Relaxed structures: Pm-3m BaSnO3(100) on P41212 TeO2(101)

5 cells of BaSnO3(100) on 2 of TeO2(101), with [02-1] along [10-1]; the film is strained by +3.6% and −2.6% in the plane and +0.0% along its normal. The learned potential PET-MAD placed the film on the substrate, for up to three pairs of terminations. DFT then relaxed up to 6 Å on each side of the interface, with the rest of the substrate held and the rest of the film rigid, and the same atoms of each slab alone.

The interface (25 Ba, 155 O, 25 Sn and 40 Te atoms), relaxed in r2SCAN+rVV10:
245
Lattice="0 8.9761 0 -9.5518 0 0 0 0 53.76" pbc="T T F"
O -5.684 0.232 7.09
O -0.908 0.232 7.09
Te -4.819 7.467 7.191
Te -0.043 7.467 7.191
O -8.831 5.413 7.333
O -4.055 5.413 7.333
O -5.524 2.971 7.59
O -0.748 2.971 7.59
Te -6.876 1.696 7.92
Te -2.1 1.696 7.92
O -6.179 6.709 8.27
O -1.404 6.709 8.27
O -8.517 8.15 8.678
O -3.741 8.15 8.678
Te -9.382 4.393 8.814
Te -4.606 4.393 8.814
O -7.988 3.124 9.07
O -3.212 3.124 9.07
O -6.44 1.051 9.658
O -1.664 1.051 9.658
O -7.931 5.573 9.962
O -3.155 5.573 9.962
Te -7.28 7.318 9.952
Te -2.504 7.318 9.952
Te -4.866 1.395 11.101
Te -0.091 1.395 11.101
O -5.422 3.183 11.313
O -0.646 3.183 11.313
O -8.893 7.744 11.263
O -4.117 7.744 11.263
O -5.924 5.796 11.82
O -1.148 5.796 11.82
Te -7.055 4.29 12.123
Te -2.279 4.29 12.123
O -6.008 0.507 12.326
O -1.233 0.507 12.326
O -8.396 1.86 12.746
O -3.62 1.86 12.746
Te -9.443 7.053 12.949
Te -4.667 7.053 12.949
O -8.319 5.567 13.236
O -3.543 5.567 13.236
O -6.507 3.693 13.825
O -1.731 3.693 13.825
O -7.82 8.14 13.759
O -3.044 8.14 13.759
Te -7.273 0.957 13.96
Te -2.497 0.957 13.96
Te -4.885 3.952 15.155
Te -0.109 3.952 15.155
O -8.895 1.215 15.291
O -4.119 1.215 15.291
O -5.432 5.744 15.356
O -0.656 5.744 15.356
O -5.931 8.317 15.879
O -1.155 8.317 15.879
Te -7.055 6.831 16.166
Te -2.279 6.831 16.166
O -6.008 3.049 16.37
O -1.233 3.049 16.37
O -8.396 4.401 16.789
O -3.62 4.401 16.789
Te -9.443 0.618 16.992
Te -4.667 0.618 16.992
O -8.319 8.109 17.28
O -3.543 8.109 17.28
O -7.82 1.705 17.803
O -3.044 1.705 17.803
O -6.507 6.234 17.868
O -1.731 6.234 17.868
Te -7.273 3.498 18.003
Te -2.497 3.498 18.003
Te -4.885 6.493 19.199
Te -0.109 6.493 19.199
O -8.895 3.756 19.334
O -4.119 3.756 19.334
O -5.432 8.285 19.4
O -0.656 8.285 19.4
O -5.931 1.882 19.923
O -1.155 1.882 19.923
Te -7.055 0.396 20.21
Te -2.279 0.396 20.21
O -6.008 5.59 20.413
O -1.233 5.59 20.413
O -8.396 6.942 20.833
O -3.62 6.942 20.833
Te -9.447 3.141 21.043
Te -4.634 3.166 21.065
O -8.284 1.664 21.299
O -3.553 1.647 21.374
O -7.813 4.242 21.894
O -3.07 4.251 21.879
O -1.751 8.71 21.879
O -6.409 8.803 21.947
Te -7.262 6.032 22.043
Te -2.484 6.045 22.059
Te -0.147 0.033 23.232
O -0.656 1.882 23.195
Te -5.041 0.07 23.355
O -8.957 6.337 23.364
O -3.899 6.372 23.62
O -5.416 1.856 23.709
O -5.857 4.599 23.854
O -1.118 4.312 23.98
Te -6.996 3.209 24.444
O -1.389 8.288 24.41
Te -2.033 2.682 24.526
O -6.19 8.178 24.546
O -8.554 0.728 24.807
Te -0.056 5.669 24.986
O -3.556 3.859 25.235
Te -4.457 5.501 25.215
O -8.207 4.524 25.425
O -0.976 2.394 26.026
Te -7.404 0.061 26.129
O -6.177 3.061 26.111
O -8.043 7.231 26.135
O -2.666 6.095 26.165
O -3.876 8.879 26.202
Te -2.155 8.16 26.699
O -8.905 0.14 27.678
Sn -0.52 1.974 28.035
O -2.197 0.743 28.081
Sn -6.354 3.615 28.09
O -4.502 4.654 28.138
O -0.723 6.445 28.148
Sn -4.604 0.072 28.171
Sn -2.575 5.34 28.159
Sn -8.314 7.056 28.182
O -3.255 7.41 28.231
O -6.369 8.073 28.158
O -8.231 2.739 28.27
O -5.345 1.862 28.405
O -1.597 3.639 28.444
O -7.323 5.364 28.39
Ba -7.338 0.969 30.201
O -0.534 1.705 30.153
Ba -3.51 2.732 30.202
O -6.307 3.618 30.214
Ba -9.203 4.482 30.22
O -2.644 5.504 30.206
Ba -5.417 6.273 30.197
O -8.379 7.336 30.181
O -4.381 8.962 30.193
Ba -1.591 8.12 30.318
Sn -0.624 1.827 32.236
Sn -6.354 3.622 32.248
O -1.579 3.623 32.205
O -7.313 5.434 32.22
O -6.365 8.106 32.237
O -9.229 0.032 32.322
Sn -4.46 0.029 32.257
O -2.545 0.947 32.252
O -5.414 1.813 32.265
O -8.274 2.736 32.258
O -4.443 4.513 32.279
Sn -2.547 5.417 32.256
O -0.628 6.307 32.263
Sn -8.274 7.221 32.258
O -3.486 7.225 32.308
O -4.452 0.034 34.308
Ba -7.318 0.931 34.308
O -0.631 1.829 34.308
Ba -3.497 2.727 34.308
O -6.362 3.624 34.308
Ba -9.228 4.522 34.308
O -2.542 5.419 34.308
Ba -5.407 6.317 34.308
O -8.273 7.215 34.308
Ba -1.587 8.112 34.308
O -9.228 0.034 36.37
Sn -4.452 0.034 36.37
O -2.542 0.931 36.37
O -5.407 1.829 36.37
Sn -0.631 1.829 36.37
O -8.273 2.727 36.37
Sn -6.362 3.624 36.37
O -1.587 3.624 36.37
O -4.452 4.522 36.37
O -7.318 5.419 36.37
Sn -2.542 5.419 36.37
O -0.631 6.317 36.37
Sn -8.273 7.215 36.37
O -3.497 7.215 36.37
O -6.362 8.112 36.37
O -4.452 0.034 38.431
Ba -7.318 0.931 38.431
O -0.631 1.829 38.431
Ba -3.497 2.727 38.431
O -6.362 3.624 38.431
Ba -9.228 4.522 38.431
O -2.542 5.419 38.431
Ba -5.407 6.317 38.431
O -8.273 7.215 38.431
Ba -1.587 8.112 38.431
O -9.228 0.034 40.492
Sn -4.452 0.034 40.492
O -2.542 0.931 40.492
O -5.407 1.829 40.492
Sn -0.631 1.829 40.492
O -8.273 2.727 40.492
Sn -6.362 3.624 40.492
O -1.587 3.624 40.492
O -4.452 4.522 40.492
O -7.318 5.419 40.492
Sn -2.542 5.419 40.492
O -0.631 6.317 40.492
Sn -8.273 7.215 40.492
O -3.497 7.215 40.492
O -6.362 8.112 40.492
Ba -7.318 0.928 42.521
Ba -3.498 2.723 42.521
Ba -9.229 4.518 42.521
Ba -5.408 6.313 42.521
Ba -1.587 8.108 42.521
O -4.455 0.032 42.551
O -0.634 1.828 42.551
O -6.365 3.623 42.551
O -2.544 5.418 42.551
O -8.275 7.213 42.551
O -9.229 0.032 44.586
Sn -4.453 0.031 44.617
O -2.542 0.929 44.605
O -5.408 1.827 44.586
Sn -0.632 1.826 44.617
O -8.273 2.724 44.605
Sn -6.363 3.622 44.617
O -1.587 3.622 44.586
O -4.452 4.52 44.605
O -7.318 5.418 44.586
Sn -2.542 5.417 44.617
O -0.632 6.315 44.605
Sn -8.274 7.212 44.617
O -3.497 7.213 44.586
O -6.363 8.11 44.605
Ba -7.315 0.929 46.522
Ba -3.494 2.724 46.522
Ba -9.225 4.519 46.522
Ba -5.404 6.314 46.522
Ba -1.584 8.109 46.522
O -4.456 0.03 46.653
O -0.636 1.825 46.653
O -6.367 3.62 46.653
O -2.546 5.415 46.653
O -8.277 7.211 46.653

The strained slab of Pm-3m BaSnO3(100) alone (25 Ba, 75 O and 25 Sn atoms), relaxed in r2SCAN+rVV10:
125
Lattice="0 8.9761 0 -9.5518 0 0 0 0 32" pbc="T T F"
O -9.237 0.035 6.744
O -5.416 1.831 6.744
O -1.596 3.626 6.744
O -7.327 5.421 6.744
O -3.506 7.216 6.744
Sn -4.461 0.035 6.806
O -2.551 0.933 6.838
Sn -0.64 1.831 6.806
O -8.282 2.728 6.838
Sn -6.371 3.626 6.806
O -4.461 4.523 6.838
Sn -2.551 5.421 6.806
O -0.64 6.319 6.838
Sn -8.282 7.216 6.806
O -6.371 8.114 6.838
O -4.462 0.036 8.822
Ba -7.326 0.933 8.779
O -0.641 1.831 8.822
Ba -3.505 2.728 8.779
O -6.372 3.626 8.822
Ba -9.236 4.524 8.779
O -2.551 5.422 8.822
Ba -5.415 6.319 8.779
O -8.282 7.217 8.822
Ba -1.595 8.114 8.779
O -9.237 0.036 10.868
Sn -4.461 0.036 10.881
O -2.551 0.934 10.878
O -5.416 1.831 10.868
Sn -0.64 1.831 10.881
O -8.282 2.729 10.878
Sn -6.371 3.627 10.881
O -1.595 3.627 10.868
O -4.461 4.524 10.878
O -7.326 5.422 10.868
Sn -2.55 5.422 10.881
O -0.64 6.319 10.878
Sn -8.281 7.217 10.881
O -3.506 7.217 10.868
O -6.371 8.115 10.878
O -4.461 0.037 12.931
Ba -7.326 0.935 12.931
O -0.64 1.832 12.931
Ba -3.506 2.73 12.931
O -6.371 3.627 12.931
Ba -9.237 4.525 12.931
O -2.55 5.423 12.931
Ba -5.416 6.32 12.931
O -8.281 7.218 12.931
Ba -1.595 8.115 12.931
O -9.237 0.037 14.992
Sn -4.461 0.037 14.992
O -2.55 0.935 14.992
O -5.416 1.832 14.992
Sn -0.64 1.832 14.992
O -8.281 2.73 14.992
Sn -6.371 3.627 14.992
O -1.595 3.627 14.992
O -4.461 4.525 14.992
O -7.326 5.423 14.992
Sn -2.55 5.423 14.992
O -0.64 6.32 14.992
Sn -8.281 7.218 14.992
O -3.506 7.218 14.992
O -6.371 8.115 14.992
O -4.461 0.037 17.054
Ba -7.326 0.935 17.054
O -0.64 1.832 17.054
Ba -3.506 2.73 17.054
O -6.371 3.627 17.054
Ba -9.237 4.525 17.054
O -2.55 5.423 17.054
Ba -5.416 6.32 17.054
O -8.281 7.218 17.054
Ba -1.595 8.115 17.054
O -9.237 0.037 19.115
Sn -4.461 0.037 19.115
O -2.55 0.935 19.115
O -5.416 1.832 19.115
Sn -0.64 1.832 19.115
O -8.281 2.73 19.115
Sn -6.371 3.627 19.115
O -1.595 3.627 19.115
O -4.461 4.525 19.115
O -7.326 5.423 19.115
Sn -2.55 5.423 19.115
O -0.64 6.32 19.115
Sn -8.281 7.218 19.115
O -3.506 7.218 19.115
O -6.371 8.115 19.115
Ba -7.327 0.931 21.144
Ba -3.506 2.726 21.144
Ba -9.237 4.521 21.144
Ba -5.416 6.317 21.144
Ba -1.596 8.112 21.144
O -4.463 0.036 21.174
O -0.643 1.831 21.174
O -6.374 3.626 21.174
O -2.553 5.421 21.174
O -8.284 7.217 21.174
O -9.237 0.035 23.208
Sn -4.462 0.034 23.24
O -2.551 0.933 23.228
O -5.416 1.83 23.208
Sn -0.641 1.83 23.24
O -8.282 2.728 23.228
Sn -6.372 3.625 23.24
O -1.596 3.626 23.208
O -4.461 4.523 23.228
O -7.327 5.421 23.208
Sn -2.551 5.42 23.24
O -0.64 6.318 23.228
Sn -8.282 7.215 23.24
O -3.506 7.216 23.208
O -6.371 8.113 23.228
Ba -7.323 0.932 25.145
Ba -3.503 2.727 25.145
Ba -9.234 4.522 25.145
Ba -5.413 6.317 25.145
Ba -1.592 8.113 25.145
O -4.465 0.033 25.276
O -0.644 1.828 25.276
O -6.375 3.623 25.276
O -2.555 5.419 25.276
O -8.286 7.214 25.276

The interface (25 Ba, 155 O, 25 Sn and 40 Te atoms), relaxed in r2SCAN+rVV10:
245
Lattice="0 8.9761 0 -9.5518 0 0 0 0 53.76" pbc="T T F"
O -5.684 0.232 6.885
O -0.908 0.232 6.885
Te -4.819 7.467 6.987
Te -0.043 7.467 6.987
O -8.831 5.413 7.128
O -4.055 5.413 7.128
O -5.524 2.971 7.386
O -0.748 2.971 7.386
Te -6.876 1.696 7.715
Te -2.1 1.696 7.715
O -6.179 6.709 8.065
O -1.404 6.709 8.065
O -8.517 8.15 8.474
O -3.741 8.15 8.474
Te -9.382 4.393 8.61
Te -4.606 4.393 8.61
O -7.988 3.124 8.866
O -3.212 3.124 8.866
O -6.44 1.051 9.453
O -1.664 1.051 9.453
Te -7.28 7.318 9.748
Te -2.504 7.318 9.748
O -7.931 5.573 9.757
O -3.155 5.573 9.757
Te -4.866 1.395 10.897
Te -0.091 1.395 10.897
O -5.422 3.183 11.109
O -0.646 3.183 11.109
O -8.893 7.744 11.058
O -4.117 7.744 11.058
O -5.924 5.796 11.616
O -1.148 5.796 11.616
Te -7.055 4.29 11.918
Te -2.279 4.29 11.918
O -6.008 0.507 12.121
O -1.233 0.507 12.121
O -8.396 1.86 12.541
O -3.62 1.86 12.541
Te -9.443 7.053 12.744
Te -4.667 7.053 12.744
O -8.319 5.567 13.031
O -3.543 5.567 13.031
O -6.507 3.693 13.62
O -1.731 3.693 13.62
O -7.82 8.14 13.555
O -3.044 8.14 13.555
Te -7.273 0.957 13.755
Te -2.497 0.957 13.755
Te -4.885 3.952 14.951
Te -0.109 3.952 14.951
O -8.895 1.215 15.086
O -4.119 1.215 15.086
O -5.432 5.744 15.152
O -0.656 5.744 15.152
O -5.931 8.317 15.675
O -1.155 8.317 15.675
Te -7.055 6.831 15.962
Te -2.279 6.831 15.962
O -6.008 3.049 16.165
O -1.233 3.049 16.165
O -8.396 4.401 16.585
O -3.62 4.401 16.585
Te -9.443 0.618 16.788
Te -4.667 0.618 16.788
O -8.319 8.109 17.075
O -3.543 8.109 17.075
O -7.82 1.705 17.599
O -3.044 1.705 17.599
O -6.507 6.234 17.664
O -1.731 6.234 17.664
Te -7.273 3.498 17.799
Te -2.497 3.498 17.799
Te -4.885 6.493 18.995
Te -0.109 6.493 18.995
O -8.895 3.756 19.13
O -4.119 3.756 19.13
O -5.432 8.285 19.195
O -0.656 8.285 19.195
O -5.931 1.882 19.718
O -1.155 1.882 19.718
Te -7.055 0.396 20.006
Te -2.279 0.396 20.006
O -6.008 5.59 20.209
O -1.233 5.59 20.209
O -8.396 6.942 20.629
O -3.62 6.942 20.629
Te -9.439 3.14 20.845
Te -4.645 3.151 20.849
O -8.312 1.64 21.141
O -3.552 1.642 21.147
O -7.813 4.239 21.642
O -3.056 4.249 21.645
O -1.673 8.681 21.645
O -6.413 8.749 21.695
Te -2.477 6.038 21.832
Te -7.283 6.026 21.853
Te -0.201 0.112 23.079
O -0.836 1.875 23.066
Te -5.079 0.021 23.187
O -8.913 6.292 23.259
O -4.08 6.34 23.257
O -5.58 1.826 23.395
O -1.153 4.362 23.803
O -5.879 4.453 23.854
O -1.513 8.215 24.128
Te -2.342 2.897 24.225
Te -7.107 3.002 24.243
O -6.268 8.06 24.225
O -8.683 0.883 24.789
Te -4.66 5.68 24.913
Te -0.015 5.658 24.905
O -3.555 4.216 25.343
O -8.191 4.477 25.404
O -3.886 0.199 25.64
O -1.591 2.313 25.77
O -6.578 2.394 25.902
O -2.868 6.626 25.916
O -8.586 7.383 25.962
Te -7.578 0.028 26.059
Te -2.257 8.405 26.071
O -8.352 0.686 27.727
Ba -7.111 3.722 28.157
O -2.506 8.169 28.238
Ba -5.069 0.134 28.298
Ba -1.408 2.007 28.286
O -0.519 4.571 28.342
Ba -3.314 5.315 28.302
O -6.171 6.258 28.305
O -4.245 2.767 28.367
Ba -9.093 7.071 28.503
O -6.264 1.807 30.216
O -9.01 2.693 30.18
O -0.454 0.05 30.278
Sn -4.289 2.746 30.345
Sn -0.465 4.514 30.346
Sn -6.178 6.326 30.303
O -7.203 8.135 30.257
Sn -2.392 8.131 30.34
Sn -8.116 0.926 30.379
O -3.331 0.933 30.389
O -2.351 3.62 30.439
O -8.111 5.415 30.416
O -1.464 6.342 30.382
O -4.287 7.253 30.356
O -5.235 4.532 30.471
Ba -5.236 0.033 32.407
O -8.123 0.946 32.406
Ba -1.45 1.835 32.414
O -4.33 2.691 32.401
Ba -7.141 3.653 32.384
O -0.433 4.493 32.397
Ba -3.344 5.434 32.392
O -6.222 6.385 32.389
Ba -9.063 7.204 32.426
O -2.359 8.135 32.407
O -0.473 0.043 34.454
Sn -8.114 0.94 34.454
O -3.338 0.94 34.454
O -6.204 1.838 34.454
O -9.069 2.735 34.454
Sn -4.293 2.735 34.454
O -2.383 3.633 34.454
O -5.249 4.531 34.454
Sn -0.473 4.531 34.454
O -8.114 5.428 34.454
Sn -6.204 6.326 34.454
O -1.428 6.326 34.454
O -4.293 7.223 34.454
O -7.159 8.121 34.454
Sn -2.383 8.121 34.454
Ba -5.249 0.043 36.515
O -8.114 0.94 36.515
Ba -1.428 1.838 36.515
O -4.293 2.735 36.515
Ba -7.159 3.633 36.515
O -0.473 4.531 36.515
Ba -3.338 5.428 36.515
O -6.204 6.326 36.515
Ba -9.069 7.223 36.515
O -2.383 8.121 36.515
O -0.473 0.043 38.577
Sn -8.114 0.94 38.577
O -3.338 0.94 38.577
O -6.204 1.838 38.577
O -9.069 2.735 38.577
Sn -4.293 2.735 38.577
O -2.383 3.633 38.577
O -5.249 4.531 38.577
Sn -0.473 4.531 38.577
O -8.114 5.428 38.577
Sn -6.204 6.326 38.577
O -1.428 6.326 38.577
O -4.293 7.223 38.577
O -7.159 8.121 38.577
Sn -2.383 8.121 38.577
Ba -5.249 0.043 40.638
O -8.114 0.94 40.638
Ba -1.428 1.838 40.638
O -4.293 2.735 40.638
Ba -7.159 3.633 40.638
O -0.473 4.531 40.638
Ba -3.338 5.428 40.638
O -6.204 6.326 40.638
Ba -9.069 7.223 40.638
O -2.383 8.121 40.638
O -0.471 0.043 42.688
Sn -8.114 0.939 42.688
O -3.337 0.939 42.697
O -6.202 1.838 42.688
O -9.068 2.734 42.697
Sn -4.293 2.735 42.688
O -2.382 3.633 42.688
O -5.248 4.529 42.697
Sn -0.472 4.53 42.688
O -8.113 5.429 42.688
Sn -6.203 6.325 42.688
O -1.427 6.325 42.697
O -4.292 7.224 42.688
O -7.158 8.12 42.697
Sn -2.383 8.12 42.688
O -8.116 0.938 44.746
O -4.296 2.733 44.746
O -0.475 4.529 44.746
O -6.206 6.324 44.746
O -2.385 8.119 44.746
Ba -5.249 0.039 44.799
Ba -1.428 1.834 44.799
Ba -7.159 3.629 44.799
Ba -3.338 5.425 44.799
Ba -9.07 7.22 44.799
O -0.473 0.038 46.73
O -6.204 1.834 46.73
O -2.383 3.629 46.73
O -8.114 5.424 46.73
O -4.294 7.219 46.73
Sn -8.115 0.936 46.768
O -3.338 0.936 46.842
O -9.069 2.731 46.842
Sn -4.294 2.731 46.768
O -5.248 4.526 46.842
Sn -0.474 4.526 46.768
Sn -6.205 6.322 46.768
O -1.427 6.322 46.842
O -7.159 8.117 46.842
Sn -2.384 8.117 46.768

The strained slab of Pm-3m BaSnO3(100) alone (25 Ba, 75 O and 25 Sn atoms), relaxed in r2SCAN+rVV10:
125
Lattice="0 8.9761 0 -9.5518 0 0 0 0 32" pbc="T T F"
O -8.131 0.962 6.727
O -4.311 2.757 6.727
O -0.49 4.552 6.727
O -6.221 6.348 6.727
O -2.4 8.143 6.727
Ba -5.264 0.064 6.863
Ba -1.444 1.859 6.863
Ba -7.175 3.655 6.863
Ba -3.354 5.45 6.863
Ba -9.085 7.245 6.863
O -0.489 0.065 8.778
Sn -8.13 0.962 8.758
O -3.355 0.962 8.799
O -6.22 1.86 8.778
O -9.086 2.757 8.799
Sn -4.31 2.757 8.758
O -2.4 3.655 8.778
O -5.265 4.553 8.799
Sn -0.489 4.553 8.758
O -8.131 5.45 8.778
Sn -6.22 6.348 8.758
O -1.444 6.348 8.799
O -4.31 7.246 8.778
O -7.175 8.143 8.799
Sn -2.399 8.143 8.758
O -8.131 0.963 10.832
O -4.31 2.758 10.832
O -0.489 4.553 10.832
O -6.221 6.348 10.832
O -2.4 8.144 10.832
Ba -5.264 0.065 10.854
Ba -1.444 1.86 10.854
Ba -7.175 3.655 10.854
Ba -3.354 5.45 10.854
Ba -9.085 7.246 10.854
O -0.489 0.066 12.886
Sn -8.13 0.963 12.886
O -3.354 0.963 12.886
O -6.22 1.861 12.886
O -9.085 2.759 12.886
Sn -4.309 2.759 12.886
O -2.399 3.656 12.886
O -5.265 4.554 12.886
Sn -0.489 4.554 12.886
O -8.13 5.451 12.886
Sn -6.22 6.349 12.886
O -1.444 6.349 12.886
O -4.309 7.247 12.886
O -7.175 8.144 12.886
Sn -2.399 8.144 12.886
Ba -5.265 0.066 14.948
O -8.13 0.963 14.948
Ba -1.444 1.861 14.948
O -4.309 2.759 14.948
Ba -7.175 3.656 14.948
O -0.489 4.554 14.948
Ba -3.354 5.451 14.948
O -6.22 6.349 14.948
Ba -9.085 7.247 14.948
O -2.399 8.144 14.948
O -0.489 0.066 17.009
Sn -8.13 0.963 17.009
O -3.354 0.963 17.009
O -6.22 1.861 17.009
O -9.085 2.759 17.009
Sn -4.309 2.759 17.009
O -2.399 3.656 17.009
O -5.265 4.554 17.009
Sn -0.489 4.554 17.009
O -8.13 5.451 17.009
Sn -6.22 6.349 17.009
O -1.444 6.349 17.009
O -4.309 7.247 17.009
O -7.175 8.144 17.009
Sn -2.399 8.144 17.009
Ba -5.265 0.066 19.071
O -8.13 0.963 19.071
Ba -1.444 1.861 19.071
O -4.309 2.759 19.071
Ba -7.175 3.656 19.071
O -0.489 4.554 19.071
Ba -3.354 5.451 19.071
O -6.22 6.349 19.071
Ba -9.085 7.247 19.071
O -2.399 8.144 19.071
O -0.487 0.066 21.121
Sn -8.13 0.963 21.121
O -3.353 0.962 21.13
O -6.218 1.861 21.121
O -9.084 2.758 21.13
Sn -4.309 2.758 21.121
O -2.398 3.657 21.121
O -5.264 4.553 21.13
Sn -0.488 4.553 21.121
O -8.129 5.452 21.121
Sn -6.219 6.348 21.121
O -1.443 6.348 21.13
O -4.308 7.247 21.121
O -7.174 8.143 21.13
Sn -2.398 8.143 21.121
Ba -5.265 0.062 23.231
O -8.132 0.962 23.179
Ba -1.444 1.857 23.231
O -4.312 2.757 23.179
Ba -7.175 3.653 23.231
O -0.491 4.552 23.179
Ba -3.354 5.448 23.231
O -6.222 6.347 23.179
Ba -9.085 7.243 23.231
O -2.401 8.142 23.179
O -0.489 0.062 25.162
Sn -8.131 0.959 25.201
O -6.22 1.857 25.162
Sn -4.31 2.754 25.201
O -2.399 3.652 25.162
Sn -0.49 4.55 25.201
O -8.13 5.447 25.162
Sn -6.221 6.345 25.201
O -4.309 7.242 25.162
Sn -2.4 8.14 25.201
O -3.354 0.959 25.275
O -9.085 2.754 25.275
O -5.264 4.55 25.275
O -1.443 6.345 25.275
O -7.174 8.14 25.275
